Relaxed structures from a DFT study of an adlayer of Me-amd on Ru(10-11)

They can include metastable forms and reference structures, such as a clean host or a free molecule. Learned potentials proposed many of the starting structures, and made any amorphous part.

A slab (C24H54N12Ru96), relaxed in rev-vdW-DF2 with the first 48 atoms held:
186
Lattice="12.7002 0 0 -2.2867 12.4927 0 0 0 25" pbc="T T F"
Ru -0.196 1.928 6
Ru 6.154 1.928 6
Ru 1.54 4.01 6
Ru 7.89 4.01 6
Ru 3.275 6.092 6
Ru 9.625 6.092 6
Ru -1.339 8.174 6
Ru 5.011 8.174 6
Ru 0.396 10.256 6
Ru 6.746 10.256 6
Ru 2.132 12.338 6
Ru 8.482 12.338 6
Ru 2.401 1.528 6.343
Ru 8.751 1.528 6.343
Ru 4.136 3.61 6.343
Ru 10.486 3.61 6.343
Ru -0.478 5.692 6.343
Ru 5.872 5.692 6.343
Ru 1.257 7.774 6.343
Ru 7.607 7.774 6.343
Ru 2.993 9.856 6.343
Ru 9.343 9.856 6.343
Ru -1.622 11.938 6.343
Ru 4.728 11.938 6.343
Ru 4.419 1.61 8.058
Ru 10.769 1.61 8.058
Ru -0.196 3.692 8.058
Ru 6.154 3.692 8.058
Ru 1.54 5.774 8.058
Ru 7.89 5.774 8.058
Ru 3.275 7.856 8.058
Ru 9.625 7.856 8.058
Ru -1.339 9.939 8.058
Ru 5.011 9.939 8.058
Ru 0.396 12.021 8.058
Ru 6.746 12.021 8.058
Ru 0.665 1.21 8.401
Ru 7.015 1.21 8.401
Ru 2.401 3.292 8.401
Ru 8.751 3.292 8.401
Ru 4.136 5.374 8.401
Ru 10.486 5.374 8.401
Ru -0.478 7.456 8.401
Ru 5.872 7.456 8.401
Ru 1.257 9.539 8.401
Ru 7.607 9.539 8.401
Ru 2.993 11.621 8.401
Ru 9.343 11.621 8.401
Ru 2.67 1.305 10.146
Ru 9.02 1.305 10.146
Ru 4.4 3.38 10.136
Ru 10.751 3.38 10.136
Ru -0.204 5.466 10.148
Ru 6.146 5.466 10.148
Ru 1.526 7.546 10.138
Ru 7.876 7.546 10.138
Ru 3.262 9.63 10.146
Ru 9.612 9.63 10.146
Ru -1.355 11.711 10.147
Ru 4.996 11.711 10.147
Ru 5.297 0.905 10.516
Ru 11.647 0.905 10.516
Ru 0.64 2.977 10.499
Ru 6.99 2.977 10.499
Ru 2.386 5.064 10.489
Ru 8.736 5.064 10.489
Ru 4.123 7.155 10.47
Ru 10.473 7.155 10.47
Ru -0.454 9.234 10.508
Ru 5.896 9.234 10.508
Ru 1.242 11.303 10.494
Ru 7.592 11.303 10.494
Ru 2.708 3.077 12.116
Ru 9.058 3.077 12.116
Ru 4.419 5.123 12.113
Ru 10.769 5.123 12.113
Ru -0.189 7.22 12.12
Ru 6.161 7.22 12.12
Ru 3.289 11.39 12.117
Ru 9.639 11.39 12.117
Ru 0.985 0.938 12.194
Ru 7.335 0.938 12.194
Ru 1.576 9.252 12.201
Ru 7.926 9.252 12.201
Ru 3.529 0.603 12.435
Ru 9.879 0.603 12.435
Ru 4.134 8.909 12.437
Ru 10.484 8.909 12.437
Ru 5.312 2.638 12.493
Ru 11.662 2.638 12.493
Ru 0.622 4.748 12.479
Ru 6.972 4.748 12.479
Ru 2.428 6.757 12.463
Ru 8.778 6.757 12.463
Ru -0.457 10.933 12.468
Ru 5.893 10.933 12.468
H 2.478 11.325 14.036
H 8.828 11.325 14.036
H 1.936 2.985 14.133
H 8.287 2.985 14.133
N 2.215 0.884 14.204
N 8.565 0.885 14.204
N 2.748 9.222 14.174
N 9.098 9.222 14.174
H 0.121 7.027 14.366
H 6.472 7.027 14.366
N -0.194 4.952 14.453
N 6.156 4.952 14.453
N 2.655 6.933 14.519
N 9.006 6.933 14.519
N -0.355 11.098 14.541
N 5.995 11.098 14.541
N 5.523 2.729 14.564
N 11.873 2.729 14.564
C 2.778 10.553 14.793
C 9.128 10.553 14.793
H -0.111 0.802 14.945
H 6.239 0.802 14.944
C 2.242 2.199 14.866
C 8.592 2.199 14.866
H 3.617 5.117 14.879
H 9.967 5.117 14.879
H -1.028 9.158 14.859
H 5.322 9.158 14.859
C 2.769 8.138 15.037
C 9.12 8.138 15.037
H 4.51 0.965 15.139
H 10.86 0.965 15.138
C -0.254 6.273 15.086
C 6.097 6.273 15.086
C -0.148 12.294 15.059
C 6.202 12.294 15.059
C -0.597 3.886 15.182
C 5.753 3.886 15.182
H 1.908 5.107 15.247
H 8.258 5.107 15.247
H 3.759 10.829 15.194
H 10.109 10.829 15.194
C 5.461 1.483 15.32
C 11.811 1.482 15.32
H 3.232 2.473 15.255
H 9.582 2.473 15.255
C 2.812 5.726 15.318
C 9.162 5.726 15.318
H 5.072 6.562 15.356
H 11.422 6.561 15.357
C -0.449 9.921 15.398
C 5.901 9.921 15.398
H 0.54 9.476 15.591
H 6.891 9.476 15.591
H 2.022 10.67 15.586
H 8.373 10.67 15.586
H 1.503 2.266 15.68
H 7.853 2.266 15.679
H 0.385 6.354 15.984
H 6.735 6.354 15.985
H 5.601 1.615 16.407
H 11.949 1.615 16.407
H 3.034 5.922 16.38
H 9.384 5.921 16.38
H -0.933 10.128 16.367
H 5.417 10.128 16.367
C 2.945 8.326 16.529
C 9.296 8.326 16.529
C 0 12.483 16.552
C 6.349 12.483 16.552
C 5.575 4.013 16.682
C 11.925 4.013 16.682
H 2.889 0.873 16.792
H 9.238 0.874 16.792
H 3.007 9.379 16.814
H 9.359 9.379 16.814
H 3.868 7.835 16.878
H 10.218 7.835 16.878
H 1.302 0.12 17.038
H 7.651 0.12 17.038
H 4.77 3.363 17.05
H 11.118 3.364 17.049
H 5.327 5.04 16.967
H 11.68 5.04 16.967
H 0.481 11.61 17.013
H 6.83 11.611 17.013
H 2.106 7.872 17.081
H 8.456 7.873 17.082
H 0.151 3.736 17.219
H 6.502 3.74 17.218

A slab (C28H63N14Ru96), relaxed in rev-vdW-DF2 with the first 48 atoms held:
201
Lattice="12.7002 0 0 -2.2867 12.4927 0 0 0 25" pbc="T T F"
Ru -0.196 1.928 6
Ru 6.154 1.928 6
Ru 1.54 4.01 6
Ru 7.89 4.01 6
Ru 3.275 6.092 6
Ru 9.625 6.092 6
Ru -1.339 8.174 6
Ru 5.011 8.174 6
Ru 0.396 10.256 6
Ru 6.746 10.256 6
Ru 2.132 12.338 6
Ru 8.482 12.338 6
Ru 2.401 1.528 6.343
Ru 8.751 1.528 6.343
Ru 4.136 3.61 6.343
Ru 10.486 3.61 6.343
Ru -0.478 5.692 6.343
Ru 5.872 5.692 6.343
Ru 1.257 7.774 6.343
Ru 7.607 7.774 6.343
Ru 2.993 9.856 6.343
Ru 9.343 9.856 6.343
Ru -1.622 11.938 6.343
Ru 4.728 11.938 6.343
Ru 4.419 1.61 8.058
Ru 10.769 1.61 8.058
Ru -0.196 3.692 8.058
Ru 6.154 3.692 8.058
Ru 1.54 5.774 8.058
Ru 7.89 5.774 8.058
Ru 3.275 7.856 8.058
Ru 9.625 7.856 8.058
Ru -1.339 9.939 8.058
Ru 5.011 9.939 8.058
Ru 0.396 12.021 8.058
Ru 6.746 12.021 8.058
Ru 0.665 1.21 8.401
Ru 7.015 1.21 8.401
Ru 2.401 3.292 8.401
Ru 8.751 3.292 8.401
Ru 4.136 5.374 8.401
Ru 10.486 5.374 8.401
Ru -0.478 7.456 8.401
Ru 5.872 7.456 8.401
Ru 1.257 9.539 8.401
Ru 7.607 9.539 8.401
Ru 2.993 11.621 8.401
Ru 9.343 11.621 8.401
Ru 9.023 1.296 10.136
Ru 4.398 3.404 10.123
Ru 10.763 3.389 10.14
Ru 6.136 5.466 10.125
Ru 7.901 7.541 10.137
Ru 1.493 7.552 10.129
Ru 3.262 9.644 10.137
Ru 9.621 9.616 10.121
Ru -1.337 11.704 10.14
Ru 2.66 1.306 10.157
Ru -0.203 5.481 10.151
Ru 5.006 11.709 10.178
Ru 5.31 0.856 10.539
Ru 11.638 0.9 10.499
Ru 0.645 2.989 10.517
Ru 6.992 2.95 10.465
Ru 2.412 5.056 10.548
Ru 8.734 5.06 10.464
Ru 4.102 7.128 10.484
Ru 10.488 7.147 10.489
Ru -0.495 9.239 10.489
Ru 5.856 9.233 10.451
Ru 1.286 11.344 10.518
Ru 7.584 11.307 10.453
Ru 9.063 3.024 12.093
Ru 10.756 5.136 12.113
Ru 6.223 7.193 12.077
Ru 7.969 9.239 12.09
Ru 1.567 9.308 12.102
Ru 9.681 11.309 12.086
Ru 0.958 0.907 12.172
Ru 2.681 3.021 12.184
Ru -0.161 7.236 12.168
Ru 7.328 1.002 12.257
Ru 5.303 2.704 12.346
Ru 4.438 5.21 12.28
Ru 3.303 11.363 12.298
Ru 9.933 0.514 12.403
Ru 7.026 4.716 12.36
Ru 2.42 6.861 12.435
Ru 4.174 8.865 12.388
Ru 3.561 0.622 12.458
Ru 11.599 2.677 12.477
Ru 0.667 4.696 12.52
Ru 10.479 8.84 12.502
Ru -0.444 10.877 12.545
Ru 5.968 10.936 12.517
Ru 8.741 6.8 12.626
H 11.165 5.933 14.143
N 5.188 9.598 14.115
N 0.873 1 14.237
N 2.91 2.046 14.161
H 8.956 4.543 14.203
N -1.075 7.991 14.164
N 6.899 12.024 14.241
H 4.787 2.953 14.33
H 5.869 7.604 14.277
H 11.586 0.509 14.351
N 7.566 1.161 14.353
H 6.654 2.982 14.434
H 6.427 4.717 14.406
N 4.613 5.714 14.356
N 2.981 7.343 14.382
H 7.146 8.822 14.389
H 1.806 9.063 14.421
H 8.43 10.586 14.37
N 3.541 11.165 14.404
N 11.412 3.058 14.527
N -0.428 10.203 14.545
H 9.532 2.255 14.566
N 0.615 4.33 14.571
H 4.497 0.219 14.668
H 2.545 4.948 14.708
C 6.105 8.609 14.672
H 10.397 11.675 14.739
N 8.607 6.538 14.769
C 12.518 0.263 14.876
C 1.849 1.565 14.9
C 11.458 6.719 14.861
C 8.369 0.332 14.992
C 3.954 2.63 14.982
C 3.867 6.596 15.039
C -0.764 9.01 15.015
C 4.395 10.326 14.959
C 7.762 11.16 15.03
C 7.064 2.262 15.143
C 8.827 5.145 15.12
C 5.743 5.219 15.11
C 2.093 8.231 15.093
H 0.421 11.997 15.063
C -0.386 3.744 15.224
C 10.329 2.484 15.28
H -0.294 6.414 15.317
C 2.878 12.1 15.284
C 1.677 4.891 15.358
H 1.175 7.7 15.368
H 3.631 3.541 15.495
H 6.318 6.033 15.568
H 10.688 6.768 15.633
H 7.182 10.442 15.615
C -0.001 11.134 15.566
H 4.356 1.93 15.726
H 7.866 2.757 15.707
H 8.011 4.688 15.696
H 9.744 5.03 15.722
H 1.437 5.896 15.741
H 8.372 11.736 15.737
H 5.884 0.265 15.776
H 10.634 1.552 15.778
H 6.074 8.543 15.77
H 6.289 1.984 15.873
H 5.48 4.48 15.892
C 8.601 7.333 15.893
N 8.937 8.596 15.869
H 12.4 0.477 15.952
H 2.522 8.675 16.003
H 9.935 3.151 16.061
H 2.294 11.605 16.068
H 1.934 4.283 16.239
H 0.762 10.69 16.223
H -0.829 11.457 16.215
C 1.932 1.594 16.407
C 8.43 0.381 16.507
C -0.75 8.808 16.519
C 4.518 10.148 16.454
C 3.987 6.62 16.551
C -0.55 3.878 16.727
H 4.287 9.116 16.742
H 2.734 0.93 16.768
H 2.172 2.596 16.783
H -1.233 7.883 16.833
H 5.54 10.341 16.804
H 7.422 0.311 16.94
H 1.001 1.273 16.882
H 8.836 1.341 16.856
H 3.957 5.587 16.933
H 4.943 7.045 16.896
H 0.28 8.8 16.912
H 6.755 12.081 16.942
H 11.253 4.477 16.954
H 3.167 7.167 17.027
H -1.265 9.637 17.017
H 9.327 10.317 16.985
H 3.844 10.807 17.008
C 8.882 9.32 17.122
H 12.007 2.9 17.211
H 0.296 4.378 17.205
H 7.708 5.741 17.168
C 8.227 6.7 17.239
H 7.846 9.486 17.497
H 7.585 7.389 17.807
H 9.131 6.535 17.854
H 9.43 8.832 17.953

A slab (C28H63N14Ru96), relaxed in rev-vdW-DF2 with the first 48 atoms held:
201
Lattice="12.7002 0 0 -2.2867 12.4927 0 0 0 25" pbc="T T F"
Ru -0.196 1.928 6
Ru 6.154 1.928 6
Ru 1.54 4.01 6
Ru 7.89 4.01 6
Ru 3.275 6.092 6
Ru 9.625 6.092 6
Ru -1.339 8.174 6
Ru 5.011 8.174 6
Ru 0.396 10.256 6
Ru 6.746 10.256 6
Ru 2.132 12.338 6
Ru 8.482 12.338 6
Ru 2.401 1.528 6.343
Ru 8.751 1.528 6.343
Ru 4.136 3.61 6.343
Ru 10.486 3.61 6.343
Ru -0.478 5.692 6.343
Ru 5.872 5.692 6.343
Ru 1.257 7.774 6.343
Ru 7.607 7.774 6.343
Ru 2.993 9.856 6.343
Ru 9.343 9.856 6.343
Ru -1.622 11.938 6.343
Ru 4.728 11.938 6.343
Ru 4.419 1.61 8.058
Ru 10.769 1.61 8.058
Ru -0.196 3.692 8.058
Ru 6.154 3.692 8.058
Ru 1.54 5.774 8.058
Ru 7.89 5.774 8.058
Ru 3.275 7.856 8.058
Ru 9.625 7.856 8.058
Ru -1.339 9.939 8.058
Ru 5.011 9.939 8.058
Ru 0.396 12.021 8.058
Ru 6.746 12.021 8.058
Ru 0.665 1.21 8.401
Ru 7.015 1.21 8.401
Ru 2.401 3.292 8.401
Ru 8.751 3.292 8.401
Ru 4.136 5.374 8.401
Ru 10.486 5.374 8.401
Ru -0.478 7.456 8.401
Ru 5.872 7.456 8.401
Ru 1.257 9.539 8.401
Ru 7.607 9.539 8.401
Ru 2.993 11.621 8.401
Ru 9.343 11.621 8.401
Ru 2.649 1.302 10.136
Ru 9.023 1.308 10.149
Ru -0.205 5.462 10.124
Ru 6.132 5.455 10.129
Ru 7.888 7.534 10.134
Ru 1.527 7.551 10.133
Ru 3.266 9.64 10.136
Ru 9.606 9.624 10.118
Ru 4.395 3.387 10.15
Ru 10.752 3.403 10.158
Ru -1.353 11.731 10.167
Ru 4.997 11.704 10.179
Ru 5.861 9.234 10.448
Ru 7.579 11.325 10.448
Ru 5.316 0.863 10.548
Ru 11.64 0.926 10.515
Ru 7.03 2.92 10.547
Ru 2.389 5.064 10.51
Ru 8.731 5.06 10.495
Ru 4.113 7.137 10.481
Ru 10.467 7.13 10.461
Ru -0.487 9.242 10.45
Ru 1.26 11.333 10.476
Ru 0.667 2.943 10.568
Ru 10.823 5.197 12.125
Ru -0.174 7.239 12.065
Ru 6.175 7.202 12.078
Ru 7.92 9.245 12.092
Ru 1.578 9.292 12.102
Ru 9.633 11.329 12.091
Ru 2.714 3.054 12.19
Ru 9.078 3.063 12.205
Ru 4.42 5.147 12.168
Ru 0.899 0.892 12.338
Ru 7.331 0.944 12.297
Ru 3.263 11.36 12.274
Ru 3.513 0.538 12.367
Ru 9.935 0.545 12.393
Ru 5.238 2.634 12.446
Ru 7.015 4.715 12.399
Ru 4.196 8.887 12.407
Ru 10.456 8.889 12.358
Ru 11.588 2.699 12.472
Ru 0.745 4.769 12.501
Ru 2.385 6.88 12.473
Ru -0.455 10.886 12.461
Ru 5.941 10.892 12.528
Ru 8.688 6.835 12.578
N 10.905 5.565 14.13
H -0.388 7.098 14.078
N 7.086 11.879 14.131
N 3.709 2.977 14.162
H 6.632 5.041 14.246
N 4.346 5.182 14.246
H 2.974 1.031 14.348
N 10.272 3.389 14.332
H 8.348 4.403 14.28
H 4.573 7.213 14.32
N 5.061 9.757 14.264
H 9.172 11.521 14.271
N 0.609 0.416 14.446
N 7.54 0.738 14.396
H 6.686 8.445 14.383
H 8.196 10.063 14.444
N 3.211 11.124 14.383
N 1.111 4.939 14.544
N 2.002 7.038 14.511
H 10.598 7.601 14.473
H 2.187 9.086 14.54
N -0.72 10.81 14.501
H 5.65 1.487 14.616
H 11.915 1.922 14.621
H 0.965 2.917 14.604
C 11.367 6.823 14.617
H -0.002 8.886 14.606
H 1.301 11.864 14.592
C 7.66 5.13 14.748
N 8.199 6.462 14.695
C 8.221 11.134 14.692
H 9.876 1.465 14.834
C 4.096 4.073 14.893
C 10.536 4.596 14.922
C 8.476 0.012 14.976
C 3.306 1.86 14.997
C 4.745 6.354 14.981
C 4.152 10.455 15.014
C 6.043 9.027 15.059
C -1.199 11.863 15.142
C 6.598 1.509 15.166
H 6.91 2.566 15.225
C 1.527 6.009 15.209
H 5.807 6.34 15.243
C 2.303 8.241 15.233
C 2.118 11.54 15.231
C 12.392 1.18 15.26
C 9.831 2.429 15.317
C 0.805 3.753 15.285
C -0.518 9.591 15.258
H 2.431 2.085 15.617
H -0.239 3.731 15.612
H 3.341 8.239 15.587
H -1.489 9.169 15.562
H 11.612 0.535 15.685
H 4.102 1.515 15.66
H 8.805 2.634 15.663
H -1.046 6.819 15.682
H 6.679 9.695 15.651
H 7.436 4.731 15.751
H 5.561 8.338 15.767
H 1.741 10.704 15.839
H 8.3 11.217 15.786
H 4.166 6.494 15.906
C 8.299 7.171 15.857
N 9 8.28 15.908
H 2.406 12.333 15.934
H 0.162 1.697 16.113
H 1.653 8.402 16.105
H 6.43 1.131 16.19
H 10.477 2.4 16.212
H 1.439 3.614 16.177
H 0.097 9.726 16.163
C 4.307 3.938 16.384
C 10.366 4.809 16.413
C 4.131 10.405 16.53
C 6.422 12.451 16.468
H 5.052 3.153 16.59
H 9.669 0.435 16.717
H 10.375 5.875 16.657
C 1.426 6.107 16.72
C -1.205 11.92 16.658
H 9.409 4.397 16.758
H 4.674 4.866 16.832
H 6.484 11.421 16.837
H 3.388 3.643 16.912
H 3.26 9.842 16.897
H 4.029 11.416 16.947
H 1.455 0.407 16.994
H 7.933 0.48 17.035
H 11.154 4.313 17.005
H 6.901 5.869 17.014
H 0.692 6.879 17.004
H 5.021 9.944 16.961
C 7.589 6.711 17.131
H 9.73 9.853 17.058
H -0.572 11.147 17.102
H 10.486 11.807 17.083
H 1.1 5.172 17.183
H 2.385 6.402 17.175
C 9.065 8.986 17.166
H 7.005 7.553 17.537
H 8.083 9.378 17.52
H 8.321 6.441 17.909
H 9.468 8.378 18.003

A slab (C32H72N16Ru96), relaxed in rev-vdW-DF2 with the first 48 atoms held:
216
Lattice="12.7002 0 0 -2.2867 12.4927 0 0 0 25" pbc="T T F"
Ru -0.196 1.928 6
Ru 6.154 1.928 6
Ru 1.54 4.01 6
Ru 7.89 4.01 6
Ru 3.275 6.092 6
Ru 9.625 6.092 6
Ru -1.339 8.174 6
Ru 5.011 8.174 6
Ru 0.396 10.256 6
Ru 6.746 10.256 6
Ru 2.132 12.338 6
Ru 8.482 12.338 6
Ru 2.401 1.528 6.343
Ru 8.751 1.528 6.343
Ru 4.136 3.61 6.343
Ru 10.486 3.61 6.343
Ru -0.478 5.692 6.343
Ru 5.872 5.692 6.343
Ru 1.257 7.774 6.343
Ru 7.607 7.774 6.343
Ru 2.993 9.856 6.343
Ru 9.343 9.856 6.343
Ru -1.622 11.938 6.343
Ru 4.728 11.938 6.343
Ru 4.419 1.61 8.058
Ru 10.769 1.61 8.058
Ru -0.196 3.692 8.058
Ru 6.154 3.692 8.058
Ru 1.54 5.774 8.058
Ru 7.89 5.774 8.058
Ru 3.275 7.856 8.058
Ru 9.625 7.856 8.058
Ru -1.339 9.939 8.058
Ru 5.011 9.939 8.058
Ru 0.396 12.021 8.058
Ru 6.746 12.021 8.058
Ru 0.665 1.21 8.401
Ru 7.015 1.21 8.401
Ru 2.401 3.292 8.401
Ru 8.751 3.292 8.401
Ru 4.136 5.374 8.401
Ru 10.486 5.374 8.401
Ru -0.478 7.456 8.401
Ru 5.872 7.456 8.401
Ru 1.257 9.539 8.401
Ru 7.607 9.539 8.401
Ru 2.993 11.621 8.401
Ru 9.343 11.621 8.401
Ru 2.655 1.306 10.148
Ru 4.399 3.406 10.125
Ru 10.734 3.389 10.125
Ru -0.214 5.482 10.148
Ru 7.861 7.552 10.148
Ru 3.24 9.635 10.125
Ru 9.605 9.653 10.125
Ru 4.993 11.729 10.148
Ru 9.009 1.298 10.167
Ru 6.145 5.479 10.167
Ru 1.516 7.545 10.167
Ru -1.349 11.725 10.167
Ru 5.285 0.918 10.488
Ru 11.635 0.88 10.527
Ru 0.641 2.964 10.488
Ru 7.029 2.972 10.527
Ru 2.367 5.106 10.497
Ru 8.696 5.082 10.497
Ru 4.141 7.126 10.527
Ru 10.492 7.165 10.488
Ru -0.465 9.219 10.527
Ru 5.847 9.211 10.488
Ru 1.202 11.328 10.498
Ru 7.573 11.353 10.498
Ru 9.058 3.027 12.143
Ru 2.681 3.053 12.061
Ru 4.454 5.12 12.143
Ru 10.773 5.143 12.06
Ru 1.564 9.272 12.144
Ru 7.887 9.3 12.06
Ru 3.278 11.388 12.06
Ru 9.659 11.367 12.144
Ru 7.306 0.92 12.218
Ru 1.003 0.977 12.218
Ru -0.187 7.167 12.217
Ru 6.21 7.223 12.217
Ru 5.272 2.688 12.395
Ru 11.598 2.66 12.395
Ru 4.104 8.906 12.395
Ru 10.477 8.935 12.395
Ru 9.93 0.544 12.519
Ru 3.59 0.605 12.466
Ru 0.646 4.689 12.465
Ru 7.054 4.709 12.519
Ru 2.438 6.788 12.517
Ru 8.797 6.851 12.465
Ru 5.85 10.934 12.466
Ru -0.441 10.956 12.518
H 2.817 2.819 13.866
H 11.043 5.053 13.861
H 8.016 9.065 13.864
H 3.525 11.3 13.867
N 10.152 3.12 14.062
N 4.566 4.032 14.062
N 2.651 9.359 14.065
N 9.764 10.28 14.065
H 2.543 4.618 14.192
H 9.22 5.009 14.186
H 7.741 10.866 14.189
H 1.706 11.242 14.19
N 7.303 0.768 14.316
N 1.151 1.006 14.317
N -0.189 7.018 14.316
N 6.358 7.254 14.315
H 12.002 1.835 14.446
C 3.193 3.761 14.385
C 10.178 4.52 14.38
H 4.504 8.075 14.429
H -1.334 8.691 14.424
C 8.39 10.009 14.384
C 2.666 10.76 14.385
H 12.016 0.093 14.521
H 6.159 2.441 14.455
H 7.876 2.737 14.515
H 4.527 6.334 14.527
H 0.381 8.986 14.531
N 3.396 0.841 14.573
N 0.383 4.841 14.573
N 8.602 7.09 14.572
N 5.577 11.081 14.573
N 9.917 0.969 14.829
N 6.643 4.647 14.825
N 2.427 7.208 14.837
N -0.862 10.892 14.836
H 5.39 0.652 14.936
C -0.152 0.984 14.861
C 7.097 2.054 14.862
H 0.922 2.911 14.931
H 10.597 6.902 14.935
C 5.054 7.232 14.857
C -0.407 8.304 14.857
H 6.128 9.156 14.943
C 2.201 1.038 15.12
C 9.987 2.245 15.107
C 5.4 4.353 15.106
C -0.025 5.981 15.121
C 7.407 7.285 15.12
C 2.487 8.484 15.112
C 10.594 10.599 15.111
C 5.169 12.221 15.119
H 3.055 3.399 15.406
H 10.511 4.723 15.4
H 8.249 9.647 15.404
H 2.994 10.964 15.406
C 4.499 0.924 15.483
C 0.5 3.739 15.482
C 9.706 7.175 15.482
C 5.693 9.982 15.485
H 8.475 5.075 15.757
H 2.342 5.331 15.774
H 0.965 11.327 15.775
H 7.524 11.585 15.767
H 4.63 1.928 15.911
H -0.464 3.433 15.913
H 9.836 8.179 15.909
H 4.727 9.67 15.907
C 10.01 0.126 16.013
H -0.185 1.039 15.959
H 7.049 2.076 15.961
C 7.492 4.703 16.007
C 2.529 6.366 16.021
H 5.017 7.304 15.954
H -0.491 8.328 15.953
C -0.017 10.949 16.02
H 4.396 0.235 16.345
H 1.163 3.961 16.341
H 9.603 6.486 16.344
H 6.344 10.213 16.351
H 11.007 0.178 16.469
H 7.613 3.713 16.465
H 3.526 6.429 16.478
H 0.108 9.957 16.476
C 2.123 1.386 16.603
C 9.998 2.689 16.561
C 4.969 4.267 16.561
C -0.375 6.001 16.605
C 7.326 7.629 16.604
C 2.488 8.929 16.566
C 10.157 10.514 16.565
C 4.809 12.235 16.602
H 10.01 3.768 16.71
H 3.909 4.068 16.713
H 2.486 10.008 16.715
H 9.096 10.315 16.713
H 9.317 0.43 16.802
H 2.524 2.395 16.777
H 7.077 5.334 16.797
H 11.378 5.47 16.78
H 1.833 6.66 16.812
H 7.699 8.648 16.779
H -0.438 11.576 16.81
H 3.904 11.636 16.776
H 6.892 0.739 17.001
H 1.108 1.38 17.009
H -0.501 7.005 17.019
H 6.313 7.594 17.014
H 9.105 2.307 17.079
H 10.867 2.263 17.088
H 5.542 3.486 17.087
H 5.191 5.214 17.076
H 1.598 8.537 17.079
H 3.36 8.514 17.096
H 10.727 9.734 17.095
H 10.376 11.461 17.08
H 2.735 0.721 17.221
H 0.369 5.479 17.214
H 7.957 6.979 17.217
H 5.583 11.776 17.225
